Relaxed surfaces of Y3CBi (Cmmm)

Miller indices refer to the conventional cell with roughly a = 6.9 Å, b = 14.6 Å, c = 4.9 Å. A slab's termination, or an adsorbate's site, needn't be the most stable one. Unless it was free, the lattice is the bulk crystal's, which may come from another functional.

A (110) slab (4 Bi, 4 C and 12 Y atoms), relaxed in RPBE with the first 14 atoms held:
20
Lattice="4.9202 0 0 0 8.1303 0 0 0 27.0013" pbc="T T F"
Bi 2.46 7.998 6.545
Y 0 2.121 7.254
Y 2.46 4.716 7.761
C 0 4.58 8.002
Y 0 6.996 8.522
Y 2.46 1.23 9.506
C 0 1.256 9.493
Y 0 3.656 10.167
Bi 2.46 6.235 10.98
Y 0 0.374 11.827
Bi 2.46 2.644 12.674
Y 0 5.222 13.487
Y 2.46 7.649 14.148
C 0 7.622 14.161
Y 0 1.864 14.907
C 0 4.211 15.844
Y 2.46 4.222 15.757
Y 0 6.744 16.462
Bi 2.46 1.093 17.209
Y 0 3.302 17.934

A (110) slab with O added as an adsorbate (8 Bi, 8 C, 1 O and 24 Y atoms), relaxed in RPBE with the first 28 atoms held:
41
Lattice="4.9202 8.1303 0 -4.9202 8.1303 0 0 0 27.0013" pbc="T T F"
Bi -2.46 7.998 6.545
Bi 2.46 7.998 6.545
Y 0 2.121 7.254
Y 0 10.251 7.254
Y -2.46 4.716 7.761
Y 2.46 4.716 7.761
C 0 4.58 8.002
C 0 12.711 8.002
Y 0 6.996 8.522
Y 0 15.127 8.522
C 0 1.256 9.493
Y -2.46 9.36 9.506
C 0 9.387 9.493
Y 2.46 9.36 9.506
Y 0 3.656 10.167
Y 0 11.787 10.167
Bi -2.46 6.235 10.98
Bi 2.46 6.235 10.98
Y 0 0.374 11.827
Y 0 8.504 11.827
Bi -2.46 10.774 12.674
Bi 2.46 10.774 12.674
Y 0 5.222 13.487
Y 0 13.353 13.487
Y -2.46 7.649 14.148
Y 2.46 7.649 14.148
C 0 7.622 14.161
C 0 15.752 14.161
Y -0.032 1.865 14.943
Y 0.032 9.995 14.943
Y 2.46 4.246 15.671
C 0.017 4.216 15.878
C -0.017 12.346 15.878
Y -2.46 4.193 15.962
Y 0.023 6.766 16.429
Y -0.023 14.897 16.429
Bi -2.46 8.985 17.124
Bi 2.46 9.181 17.243
Y 0.438 3.375 18
O 2.46 4.16 17.992
Y -0.437 11.505 18

A (110) slab with O added as an adsorbate (8 Bi, 8 C, 1 O and 24 Y atoms), relaxed in RPBE with the first 26 atoms held:
41
Lattice="4.9202 8.1303 0 -4.9202 8.1303 0 0 0 27.0013" pbc="T T F"
Y 0 3.324 6.544
Y 0 11.454 6.544
Bi -2.46 9.225 7.271
Bi 2.46 9.225 7.271
Y 0 6.737 8.035
Y 0 14.868 8.035
C 0 4.216 8.643
C 0 12.346 8.643
Y -2.46 4.22 8.737
Y 2.46 4.22 8.737
Y 0 1.854 9.537
Y 0 9.984 9.537
C 0 7.622 10.34
C 0 15.752 10.34
Y -2.46 7.649 10.353
Y 2.46 7.649 10.353
Y 0 5.222 11.014
Y 0 13.353 11.014
Bi -2.46 10.774 11.827
Bi 2.46 10.774 11.827
Y 0 0.374 12.674
Y 0 8.504 12.674
Bi -2.46 6.235 13.521
Bi 2.46 6.235 13.521
Y 0 3.656 14.334
Y 0 11.787 14.334
C -0.022 1.293 15.011
C 0.022 9.424 15.011
Y -2.46 9.297 15.058
Y 2.46 9.342 15.06
Y 0.02 6.971 16.034
Y -0.02 15.101 16.033
C 0.02 4.506 16.486
C -0.02 12.637 16.485
Y -2.46 4.671 16.691
Y 2.46 4.617 16.804
O 2.46 10.702 17.152
Y -0.223 2.148 17.292
Y 0.223 10.279 17.292
Bi 2.46 7.586 17.968
Bi -2.459 8.103 18.022

A (110) slab (8 Bi, 8 C and 24 Y atoms), relaxed in RPBE with the first 28 atoms held:
40
Lattice="4.9202 8.1303 0 -4.9202 8.1303 0 0 0 27.0013" pbc="T T F"
Bi -2.46 7.998 6.545
Bi 2.46 7.998 6.545
Y 0 2.121 7.254
Y 0 10.251 7.254
Y -2.46 4.716 7.761
Y 2.46 4.716 7.761
C 0 4.58 8.002
C 0 12.711 8.002
Y 0 6.996 8.522
Y 0 15.127 8.522
C 0 1.256 9.493
Y -2.46 9.36 9.506
C 0 9.387 9.493
Y 2.46 9.36 9.506
Y 0 3.656 10.167
Y 0 11.787 10.167
Bi -2.46 6.235 10.98
Bi 2.46 6.235 10.98
Y 0 0.374 11.827
Y 0 8.504 11.827
Bi -2.46 10.774 12.674
Bi 2.46 10.774 12.674
Y 0 5.222 13.487
Y 0 13.353 13.487
Y -2.46 7.649 14.148
Y 2.46 7.649 14.148
C 0 7.622 14.161
C 0 15.752 14.161
Y 0 1.863 14.912
Y 0 9.993 14.912
Y -2.46 4.225 15.758
C 0 4.211 15.85
Y 2.46 4.22 15.762
C 0 12.341 15.849
Y 0.017 6.735 16.459
Y -0.017 14.865 16.459
Bi -2.46 9.215 17.21
Bi 2.46 9.231 17.211
Y -0.002 3.302 17.938
Y 0.002 11.432 17.938
